Relaxed structures from a DFT study of an O vacancy near the interface of Al2O3 on Si(001)

They can include metastable forms and reference structures, such as a clean host or a free molecule. Learned potentials proposed many of the starting structures, and made any amorphous part.

A reaction's end (Al54H6O92Si104), relaxed in r2SCAN:
256
Lattice="10.8885 0 0 0 10.8885 0 0.0498 0.3116 31.9149" pbc="T T T"
O 1.442 4.256 0.019
O 4.028 7.103 0.098
Si 8.36 2.584 0.546
Si 0.225 5.303 0.512
Si 5.099 5.931 0.526
Si 5.996 10.432 0.488
Si 7.73 8.771 0.627
Si 10.685 0.44 0.676
Si 2.555 3.202 0.674
Si 3.034 8.262 0.706
Si 6.855 1.344 1.833
Si 1.372 6.97 1.792
Si 6.799 6.984 1.827
Si 1.427 1.559 1.937
Si 9.558 4.173 1.863
Si 9.483 9.702 1.876
Si 4.095 4.351 1.968
Si 4.303 9.687 1.991
Si 5.507 2.852 3.137
Si 8.201 5.603 3.147
Si 2.836 0.17 3.218
Si 0.029 8.324 3.16
Si 8.199 0.147 3.337
Si 0.004 2.865 3.305
Si 2.7 5.672 3.295
Si 5.538 8.279 3.36
Si 6.85 4.232 4.526
Si 9.552 6.97 4.547
Si 1.412 9.689 4.533
Si 4.149 1.553 4.583
Si 1.377 4.26 4.626
Si 9.561 1.514 4.665
Si 4.099 6.971 4.656
Si 6.875 9.655 4.693
Si 0.068 0.142 5.947
Si 5.488 5.577 5.932
Si 5.486 0.175 5.97
Si 2.766 2.892 5.95
Si 8.19 2.908 5.957
Si 0.017 5.628 5.955
Si 8.242 8.298 5.998
Si 2.745 8.355 5.961
Si 1.409 1.516 7.315
Si 6.846 1.541 7.33
Si 4.13 4.244 7.306
Si 9.556 4.26 7.319
Si 6.843 6.94 7.319
Si 1.395 6.983 7.318
Si 4.11 9.703 7.322
Si 9.604 9.685 7.322
Si 2.757 0.16 8.688
Si 8.235 0.172 8.663
Si 0.032 2.881 8.667
Si 5.474 2.9 8.677
Si 2.776 5.612 8.658
Si 8.206 5.604 8.69
Si 0.056 8.344 8.688
Si 5.481 8.328 8.666
Si 4.115 1.533 10.02
Si 6.848 4.242 10.042
Si 1.403 4.253 10.007
Si 4.132 6.96 10.044
Si 9.567 6.997 10.022
Si 6.861 9.704 10.008
Si 9.571 1.525 10.068
Si 1.4 9.692 10.067
Si 0.048 5.636 11.347
Si 0.041 0.159 11.446
Si 5.517 0.205 11.35
Si 2.738 2.871 11.369
Si 8.175 2.876 11.42
Si 5.533 5.624 11.408
Si 2.759 8.312 11.402
Si 8.213 8.354 11.386
Si 4.16 4.197 12.673
Si 9.545 4.312 12.682
Si 4.17 9.713 12.653
Si 1.401 1.538 12.796
Si 6.824 1.515 12.825
Si 1.383 6.949 12.771
Si 6.9 7.006 12.786
Si 9.539 9.688 12.807
Si 10.836 2.962 14.047
Si 2.82 5.532 13.998
Si 5.522 8.431 14.054
Si 2.859 11.022 14.058
Si 8.161 0.141 14.214
Si 5.425 2.887 14.164
Si 8.295 5.659 14.155
Si 10.882 8.295 14.158
Si 4.126 7.015 15.243
Si 1.452 4.191 15.361
Si 6.805 4.362 15.429
Si 1.421 9.711 15.362
Si 9.476 1.647 15.482
Si 4.129 1.45 15.585
Si 6.791 9.675 15.635
Si 9.607 6.956 15.685
Si 0.439 0.633 16.429
H 6.668 1.759 16.407
Si 2.176 2.279 16.566
Si 5.665 5.984 16.647
Si 2.652 8.17 16.61
Si 7.819 2.785 16.818
Si 0.533 5.802 16.761
Si 7.978 8.132 17.011
Si 5.763 0.421 17.088
O 1.573 7.027 17.16
O 6.82 6.974 17.319
H 7.252 0.353 17.736
H 4.918 5.37 17.764
O 3.59 8.732 17.786
H 0.122 0.327 17.851
O 2.209 2.362 18.231
O 0.457 5.026 18.211
O 7.696 2.825 18.444
O 8.527 8.773 18.382
O 5.221 0.641 18.664
Al 1.656 0.859 19.317
Al 1.131 3.618 19.254
O 1.493 10.038 19.308
Al 7.128 1.007 19.354
Al 3.685 8.348 19.463
O 8.848 0.607 19.641
O 2.563 4.682 19.592
O 0.38 2.062 19.706
O 5.354 7.596 19.686
O 7.902 5.543 19.798
Al 1.179 6.047 19.758
O 5.511 4.624 19.869
Al 8.634 9.665 19.92
O 2.234 7.497 20.015
Al 6.265 6.168 20.053
O 10.675 7.175 20.068
Al 7.362 3.734 20.206
O 6.891 10.234 20.281
Al 4.581 0.375 20.39
Al 0.831 8.776 20.361
O 2.958 1.103 20.495
O 6.457 2.169 20.482
Al 9.855 1.628 20.644
Al 3.947 4.404 20.604
O 0.336 4.652 20.59
Al 9.085 6.613 20.643
O 4.315 9.55 20.588
O 10.144 9.587 20.824
Al 5.991 8.818 20.92
O 8.032 8.093 21.035
O 8.966 3.112 21.082
O 4.149 3.048 21.704
O 6.136 6.512 21.816
O 3.417 5.492 22.006
O 5.147 0.716 22.075
O 10.611 0.916 22.052
Al 2.872 1.855 22.098
O 6.892 4.012 22.103
Al 10.425 4.488 22.132
O 1.365 9.193 22.114
Al 5.819 2.46 22.216
O 9.061 5.691 22.184
O 1.573 3.067 22.403
Al 10.631 10.015 22.527
O 6.198 9.128 22.709
Al 4.665 6.456 22.764
Al 8.328 3.098 22.945
Al 8.194 8.412 22.855
O 7.367 1.646 23.006
Al 2.184 4.62 22.973
Al 6.659 10.911 22.965
O 0.725 5.594 23.056
Al 7.206 5.555 23.11
O 3.979 7.968 23.227
O 9.982 8.27 23.166
O 2.171 0.838 23.337
O 8.338 10.179 23.263
O 10.079 3.177 23.359
Al 2.417 8.759 23.41
Al 0.458 1.828 23.47
O 5.282 2.712 24.045
O 5.473 5.564 24.028
Al 10.904 6.982 23.951
O 7.648 7.135 23.951
O 7.98 4.339 24.296
Al 4.964 9.157 24.286
O 10.751 10.771 24.253
O 2.986 4.127 24.446
O 1.463 7.823 24.576
O 5.737 10.786 24.561
Al 4.739 4.201 24.749
O 3.188 9.72 24.753
Al 9.133 10.454 24.847
Al 2.105 0.42 25.091
Al 5.049 1.379 25.14
O 1.017 2.06 25.268
O 10.25 6.148 25.359
Al 8.869 5.055 25.596
Al 7.392 7.662 25.638
O 5.699 8.254 25.64
O 3.41 1.544 25.715
O 8.552 9.021 25.718
Al 2.295 3.148 25.859
O 8.55 0.584 26.196
Al 2.004 8.436 26.195
O 7.709 6.083 26.442
O 1.413 10.212 26.443
O 4.482 4.328 26.519
O 5.85 1.985 26.603
O 1.839 4.902 26.562
O 9.868 4.213 26.811
O 3.463 7.423 26.765
Al 0.276 5.742 26.919
Al 3.379 5.693 27.081
Al 7.348 1.352 27.186
O 0.798 7.516 27.184
Al 5.179 8.095 27.417
Al 8.216 9.734 27.374
O 2.71 2.878 27.743
Al 4.709 2.851 27.707
O 7.228 8.275 27.687
Al 0.388 10.848 27.749
Al 9.662 2.97 27.992
O 9.923 9.708 27.978
O 7.951 2.643 28.172
Al 7.601 6.576 28.168
O 7.045 10.873 28.23
O 10.602 1.511 28.334
O 5.64 6.524 28.262
O 4.669 9.419 28.368
O 9.428 6.874 28.517
Al 10.638 8.118 28.488
O 0.505 5.221 28.688
O 4.405 1.341 28.794
Al 1.89 4.183 28.883
O 3.303 5.264 28.863
O 1.776 10.924 28.934
Al 2.677 1.526 28.956
O 5.589 3.762 28.976
Al 5.438 10.742 29.119
O 7.948 5.217 29.292
Al 4.992 5.389 29.424
Al 7.277 3.628 29.53
Al 9.799 5.402 29.614
O 9.889 3.507 29.681
O 1.624 2.679 29.904
O 0.557 8.556 29.899
Al 10.829 2.065 30.18
Al 1.383 9.928 30.377
O 5.694 10.909 30.836
O 0.369 0.415 31.026
O 5.527 5.561 31.035
O 7.526 3.157 31.154
O 10.271 6.017 31.162
H 8.198 8.708 31.156
H 3.426 2.899 31.51
O 2.617 9.628 31.495
O 9.777 1.988 31.881

A reaction's end (Al54H6O92Si104), relaxed in HSE06:
256
Lattice="10.8885 0 0 0 10.8885 0 0.0498 0.3116 31.9149" pbc="T T T"
O 1.393 4.239 0.073
O 3.998 7.106 0.126
Si 0.188 5.297 0.534
Si 5.076 5.941 0.54
Si 5.978 10.426 0.513
Si 8.343 2.587 0.559
Si 10.664 0.464 0.685
Si 2.517 3.196 0.704
Si 3.002 8.258 0.733
Si 7.709 8.774 0.664
Si 6.839 1.344 1.843
Si 1.343 6.963 1.811
Si 9.525 4.176 1.889
Si 6.771 6.988 1.853
Si 9.468 9.716 1.89
Si 1.398 1.562 1.972
Si 4.076 4.349 1.973
Si 4.278 9.686 2.007
Si 5.489 2.854 3.142
Si 2.815 0.17 3.235
Si 8.171 5.607 3.168
Si 0.008 8.33 3.171
Si 8.183 0.153 3.348
Si 10.865 2.871 3.327
Si 2.681 5.669 3.304
Si 5.514 8.284 3.378
Si 6.825 4.231 4.538
Si 1.393 9.688 4.545
Si 4.132 1.558 4.589
Si 1.359 4.263 4.637
Si 9.531 6.976 4.555
Si 9.538 1.516 4.682
Si 4.077 6.971 4.666
Si 6.859 9.661 4.701
Si 5.467 5.578 5.938
Si 0.051 0.143 5.954
Si 5.472 0.183 5.971
Si 2.75 2.895 5.954
Si 8.166 2.91 5.967
Si 10.889 5.635 5.957
Si 8.225 8.304 6.004
Si 2.726 8.355 5.968
Si 1.396 1.519 7.313
Si 6.827 1.542 7.339
Si 4.111 4.246 7.311
Si 9.538 4.264 7.314
Si 6.826 6.942 7.317
Si 1.379 6.985 7.323
Si 4.098 9.708 7.314
Si 9.59 9.686 7.328
Si 2.75 0.164 8.678
Si 8.221 0.172 8.664
Si 0.015 2.886 8.656
Si 5.459 2.907 8.681
Si 2.76 5.615 8.66
Si 8.194 5.609 8.684
Si 0.043 8.344 8.692
Si 5.466 8.335 8.655
Si 4.104 1.533 10.015
Si 1.381 4.255 9.999
Si 6.837 4.254 10.038
Si 4.121 6.972 10.033
Si 9.556 6.991 10.021
Si 6.853 9.694 10.003
Si 9.56 1.532 10.056
Si 1.398 9.698 10.053
Si 5.517 0.206 11.333
Si 0.039 0.165 11.419
Si 2.715 2.873 11.351
Si 8.171 2.888 11.407
Si 0.032 5.631 11.351
Si 5.53 5.652 11.396
Si 2.748 8.316 11.391
Si 8.203 8.34 11.384
Si 4.138 4.223 12.618
Si 4.173 9.712 12.63
Si 9.53 4.309 12.696
Si 1.379 1.543 12.782
Si 6.83 1.519 12.797
Si 1.363 6.961 12.759
Si 6.903 7 12.811
Si 9.547 9.687 12.765
Si 2.811 5.548 13.964
Si 2.845 11.023 14.009
Si 5.416 2.922 14.081
Si 10.809 2.943 14.061
Si 10.854 8.297 14.148
Si 5.539 8.463 14.051
Si 8.21 0.152 14.163
Si 8.275 5.621 14.201
Si 4.162 6.999 15.198
Si 1.436 4.208 15.318
Si 1.434 9.697 15.314
Si 4.122 1.5 15.468
Si 9.453 1.638 15.526
Si 6.793 4.261 15.456
Si 6.835 9.749 15.597
Si 9.584 6.969 15.707
Si 0.495 0.646 16.389
Si 2.188 2.317 16.51
Si 2.693 8.152 16.548
Si 5.652 5.936 16.624
Si 0.545 5.807 16.747
Si 5.91 0.71 16.802
Si 7.578 2.508 16.825
Si 7.9 8.152 17.016
O 1.633 6.995 17.09
O 6.766 6.976 17.285
H 4.877 5.364 17.743
O 3.565 8.791 17.724
H 0.34 0.354 17.855
H 0.287 9.068 17.887
H 10.531 8.703 17.974
O 2.198 2.403 18.177
O 0.497 5.05 18.212
O 8.356 8.798 18.422
O 5.727 0.602 18.469
O 7.592 2.767 18.484
Al 1.797 0.91 19.327
Al 1.149 3.623 19.268
Al 7.216 1.136 19.406
Al 3.376 8.802 19.436
O 8.882 0.569 19.491
O 1.799 10.032 19.469
O 2.555 4.699 19.641
Al 1.185 6.064 19.745
O 0.455 2.026 19.754
O 7.849 5.587 19.788
O 5.294 7.722 19.811
O 5.504 4.693 19.875
O 2.189 7.565 19.986
Al 8.607 9.662 19.959
Al 6.226 6.288 20.071
O 10.659 7.169 20.099
Al 7.233 3.787 20.17
Al 4.835 0.704 20.385
O 3.143 1.338 20.391
Al 0.813 8.753 20.405
O 4.376 9.879 20.425
O 6.17 2.109 20.472
O 6.956 10.4 20.52
Al 9.862 1.579 20.587
Al 3.951 4.475 20.646
O 0.306 4.646 20.576
Al 9.052 6.619 20.627
O 10.188 9.656 20.781
O 8.772 2.941 20.931
Al 5.872 9.002 20.89
O 8.085 8.13 21.043
O 4.179 3.2 21.837
O 6.183 6.483 21.851
O 3.423 5.587 22.013
O 10.535 0.922 22.081
Al 3.042 1.832 22.122
O 6.89 4.005 22.071
O 1.354 9.164 22.136
O 4.982 0.841 22.232
Al 10.5 4.63 22.159
O 9.062 5.687 22.155
Al 5.794 2.529 22.343
O 1.679 3.087 22.39
Al 10.641 10.019 22.549
O 6.118 9.177 22.692
Al 8.354 3.094 22.811
Al 4.706 6.502 22.772
Al 8.194 8.411 22.847
O 7.345 1.66 22.963
Al 2.26 4.64 22.978
Al 6.645 10.926 22.968
O 0.792 5.644 23.068
Al 7.214 5.551 23.106
O 9.982 8.261 23.146
O 2.12 0.829 23.245
O 10.106 3.229 23.179
O 3.973 7.989 23.24
Al 0.533 1.935 23.332
O 8.315 10.165 23.3
Al 2.407 8.75 23.436
O 7.648 7.145 23.947
O 5.484 5.579 24.041
Al 10.916 7.012 23.976
O 5.332 2.758 24.146
O 8.029 4.328 24.239
Al 4.943 9.191 24.291
O 10.791 10.653 24.288
O 2.996 4.183 24.496
O 1.461 7.833 24.613
O 5.744 10.8 24.585
O 3.16 9.752 24.731
Al 4.751 4.245 24.805
Al 9.151 10.411 24.867
Al 1.996 0.403 25.014
Al 5.011 1.373 25.157
O 0.98 2.098 25.161
O 10.263 6.128 25.351
O 3.342 1.53 25.616
Al 8.863 5.05 25.574
Al 7.372 7.662 25.635
O 5.68 8.266 25.637
O 8.562 8.986 25.735
Al 2.292 3.108 25.825
O 8.52 0.544 26.203
Al 1.983 8.445 26.233
O 7.703 6.076 26.423
O 1.404 10.221 26.465
O 5.791 1.937 26.647
O 4.504 4.349 26.561
O 1.832 4.858 26.658
O 9.847 4.204 26.798
O 3.444 7.428 26.78
Al 0.252 5.739 26.935
Al 3.393 5.699 27.107
Al 7.317 1.323 27.191
O 0.775 7.511 27.2
Al 5.178 8.102 27.424
Al 8.202 9.725 27.375
O 2.738 2.829 27.7
Al 4.704 2.853 27.75
O 7.204 8.263 27.673
Al 0.377 10.837 27.777
Al 9.633 2.965 27.984
O 9.905 9.706 27.985
O 7.924 2.63 28.156
Al 7.585 6.564 28.153
O 10.59 1.514 28.32
O 5.62 6.516 28.257
O 7.037 10.855 28.25
O 4.668 9.417 28.38
O 9.401 6.878 28.527
Al 10.612 8.117 28.501
O 0.465 5.223 28.693
O 4.395 1.341 28.846
Al 1.87 4.186 28.761
O 3.298 5.246 28.869
Al 2.667 1.528 28.962
O 5.588 3.76 29.008
O 1.762 10.931 28.958
Al 5.429 10.735 29.147
O 7.934 5.209 29.277
Al 4.984 5.387 29.439
Al 7.282 3.618 29.537
Al 9.776 5.4 29.622
O 9.849 3.498 29.671
O 1.605 2.714 29.842
O 0.53 8.585 29.899
Al 10.827 2.085 30.17
Al 1.361 9.942 30.401
O 5.69 10.89 30.86
O 0.364 0.45 31.038
O 5.512 5.593 31.044
O 7.516 3.17 31.167
O 10.245 6 31.174
H 8.178 8.708 31.197
H 3.352 2.874 31.526
O 2.573 9.621 31.53
O 9.766 2.009 31.893

A reaction's end (Al54H6O92Si104), relaxed in HSE06:
256
Lattice="10.8885 0 0 0 10.8885 0 0.0498 0.3116 31.9149" pbc="T T T"
O 1.409 4.247 0.08
O 4.005 7.107 0.131
Si 0.201 5.303 0.54
Si 5.082 5.941 0.54
Si 5.984 10.433 0.512
Si 8.352 2.592 0.559
Si 10.674 0.467 0.688
Si 2.529 3.201 0.714
Si 3.01 8.262 0.734
Si 7.717 8.78 0.667
Si 6.846 1.35 1.845
Si 1.353 6.969 1.819
Si 9.534 4.181 1.89
Si 6.778 6.992 1.853
Si 9.475 9.721 1.895
Si 1.405 1.567 1.978
Si 4.085 4.355 1.983
Si 4.285 9.691 2.009
Si 2.823 0.175 3.241
Si 5.498 2.858 3.151
Si 8.18 5.612 3.17
Si 0.015 8.336 3.179
Si 10.872 2.877 3.332
Si 2.69 5.675 3.313
Si 8.189 0.159 3.353
Si 5.521 8.289 3.38
Si 6.835 4.238 4.544
Si 4.14 1.561 4.598
Si 1.366 4.268 4.644
Si 9.538 6.98 4.562
Si 1.401 9.694 4.553
Si 9.545 1.523 4.688
Si 4.086 6.978 4.674
Si 6.864 9.664 4.705
Si 5.476 5.585 5.945
Si 0.058 0.15 5.96
Si 5.477 0.184 5.982
Si 2.756 2.899 5.963
Si 8.176 2.918 5.975
Si 10.895 5.639 5.966
Si 8.231 8.309 6.01
Si 2.734 8.362 5.977
Si 1.401 1.524 7.325
Si 6.835 1.548 7.343
Si 4.12 4.252 7.317
Si 9.547 4.27 7.329
Si 6.833 6.948 7.328
Si 1.385 6.991 7.331
Si 4.102 9.711 7.332
Si 9.595 9.694 7.333
Si 2.75 0.169 8.695
Si 8.228 0.182 8.671
Si 0.025 2.891 8.673
Si 5.465 2.909 8.686
Si 2.769 5.621 8.666
Si 8.199 5.614 8.697
Si 5.474 8.337 8.672
Si 0.048 8.353 8.697
Si 4.108 1.541 10.026
Si 1.398 4.26 10.011
Si 6.841 4.251 10.046
Si 4.127 6.97 10.049
Si 9.561 7.005 10.027
Si 6.856 9.712 10.012
Si 9.566 1.534 10.072
Si 1.394 9.701 10.072
Si 0.046 5.646 11.347
Si 0.038 0.169 11.447
Si 5.514 0.214 11.35
Si 2.732 2.88 11.372
Si 8.171 2.887 11.42
Si 5.528 5.634 11.41
Si 2.755 8.322 11.403
Si 8.209 8.363 11.387
Si 4.169 9.722 12.65
Si 4.157 4.206 12.671
Si 9.544 4.321 12.678
Si 1.399 1.546 12.8
Si 6.822 1.525 12.823
Si 1.382 6.958 12.769
Si 6.899 7.013 12.786
Si 9.538 9.696 12.802
Si 10.832 2.971 14.043
Si 2.819 5.541 13.995
Si 5.522 8.438 14.048
Si 2.863 0.147 14.054
Si 8.162 0.15 14.202
Si 5.426 2.9 14.159
Si 8.3 5.668 14.15
Si 10.882 8.305 14.15
Si 4.132 7.019 15.24
Si 1.429 9.716 15.346
Si 1.446 4.202 15.352
Si 6.813 4.369 15.42
Si 9.479 1.648 15.471
Si 4.132 1.465 15.577
Si 6.795 9.685 15.619
Si 9.609 6.969 15.679
H 6.674 1.754 16.336
Si 0.452 0.641 16.409
Si 2.173 2.292 16.551
Si 5.68 5.993 16.64
Si 2.656 8.175 16.599
Si 7.809 2.77 16.798
Si 0.533 5.813 16.756
Si 7.981 8.149 17.001
Si 5.775 0.433 17.061
O 1.57 7.04 17.134
O 6.824 6.994 17.302
H 7.271 0.368 17.697
H 0.143 0.336 17.833
H 4.949 5.371 17.762
O 3.58 8.734 17.783
O 2.185 2.377 18.215
O 0.47 5.046 18.211
O 7.667 2.806 18.423
O 8.526 8.789 18.372
O 5.247 0.661 18.633
Al 1.667 0.876 19.321
Al 7.138 1.038 19.324
Al 1.13 3.629 19.258
O 1.487 10.059 19.33
Al 3.667 8.377 19.463
O 8.85 0.616 19.627
O 2.555 4.688 19.614
O 0.389 2.07 19.724
O 5.331 7.604 19.718
O 7.885 5.55 19.802
Al 1.169 6.058 19.759
O 5.501 4.638 19.879
Al 8.627 9.678 19.911
O 2.218 7.515 20.008
Al 6.255 6.182 20.075
O 10.664 7.182 20.072
Al 7.334 3.741 20.212
O 6.89 10.257 20.268
Al 4.624 0.422 20.37
Al 0.819 8.787 20.365
O 2.99 1.139 20.472
O 6.425 2.167 20.47
Al 9.851 1.631 20.642
Al 3.942 4.416 20.622
O 0.323 4.659 20.587
Al 9.071 6.623 20.639
O 4.321 9.597 20.553
O 10.131 9.595 20.829
Al 5.977 8.855 20.906
O 8.018 8.102 21.028
O 8.933 3.101 21.058
O 4.154 3.066 21.724
O 6.139 6.504 21.834
O 3.419 5.503 22.023
O 5.134 0.732 22.084
O 10.59 0.921 22.062
Al 2.894 1.85 22.092
O 6.887 4.013 22.103
Al 10.428 4.523 22.134
O 1.351 9.186 22.12
Al 5.818 2.466 22.226
O 9.055 5.701 22.178
O 1.596 3.071 22.407
Al 10.623 10.017 22.533
O 6.187 9.142 22.695
Al 4.671 6.464 22.777
Al 8.181 8.418 22.848
Al 8.331 3.104 22.919
O 7.362 1.655 23.001
Al 2.188 4.625 22.983
Al 6.651 10.92 22.97
O 0.73 5.605 23.056
Al 7.205 5.558 23.113
O 3.975 7.976 23.228
O 9.969 8.269 23.168
O 2.155 0.834 23.312
O 10.084 3.193 23.321
O 8.325 10.18 23.275
Al 0.474 1.854 23.439
Al 2.407 8.756 23.412
O 5.472 5.566 24.037
Al 10.9 6.99 23.954
O 7.639 7.144 23.95
O 5.281 2.719 24.058
O 7.995 4.345 24.284
Al 4.951 9.165 24.286
O 10.754 10.745 24.262
O 2.976 4.154 24.473
O 1.459 7.823 24.581
O 5.722 10.79 24.556
O 3.17 9.721 24.747
Al 4.737 4.206 24.757
Al 9.133 10.439 24.852
Al 2.072 0.413 25.069
Al 5.037 1.38 25.14
O 1.012 2.066 25.242
O 10.264 6.138 25.36
Al 8.872 5.06 25.592
Al 7.384 7.668 25.637
O 5.691 8.265 25.64
O 3.391 1.534 25.677
O 8.554 9.01 25.721
Al 2.308 3.12 25.851
O 8.524 0.561 26.201
Al 1.998 8.439 26.199
O 7.717 6.091 26.437
O 4.497 4.332 26.525
O 1.414 10.217 26.456
O 5.833 1.968 26.613
O 1.842 4.869 26.639
O 9.861 4.215 26.812
O 3.459 7.424 26.766
Al 0.269 5.746 26.931
Al 3.403 5.696 27.088
Al 7.336 1.343 27.197
O 0.793 7.518 27.186
Al 5.185 8.103 27.423
Al 8.212 9.74 27.368
O 2.747 2.852 27.721
Al 4.719 2.855 27.725
O 7.221 8.277 27.678
Al 0.391 10.85 27.766
Al 9.652 2.975 27.996
O 9.918 9.717 27.968
O 7.944 2.64 28.171
Al 7.602 6.58 28.162
O 7.046 10.87 28.247
O 10.601 1.52 28.332
O 5.638 6.525 28.259
O 4.68 9.419 28.383
O 9.42 6.889 28.531
Al 10.63 8.129 28.484
O 0.487 5.234 28.694
O 4.415 1.346 28.824
Al 1.888 4.196 28.786
O 3.314 5.259 28.857
Al 2.686 1.539 28.965
O 5.6 3.769 28.989
O 1.777 10.944 28.952
Al 5.442 10.74 29.142
O 7.949 5.222 29.287
Al 4.996 5.393 29.431
Al 7.29 3.632 29.538
Al 9.796 5.412 29.624
O 9.874 3.51 29.681
O 1.625 2.717 29.861
O 0.543 8.598 29.885
Al 10.844 2.089 30.175
Al 1.375 9.95 30.393
O 5.694 10.899 30.859
O 0.379 0.454 31.043
O 5.51 5.588 31.044
O 7.526 3.176 31.167
O 10.264 6.011 31.178
H 8.19 8.715 31.201
H 3.37 2.879 31.541
O 2.581 9.622 31.528
O 9.774 2.01 31.896
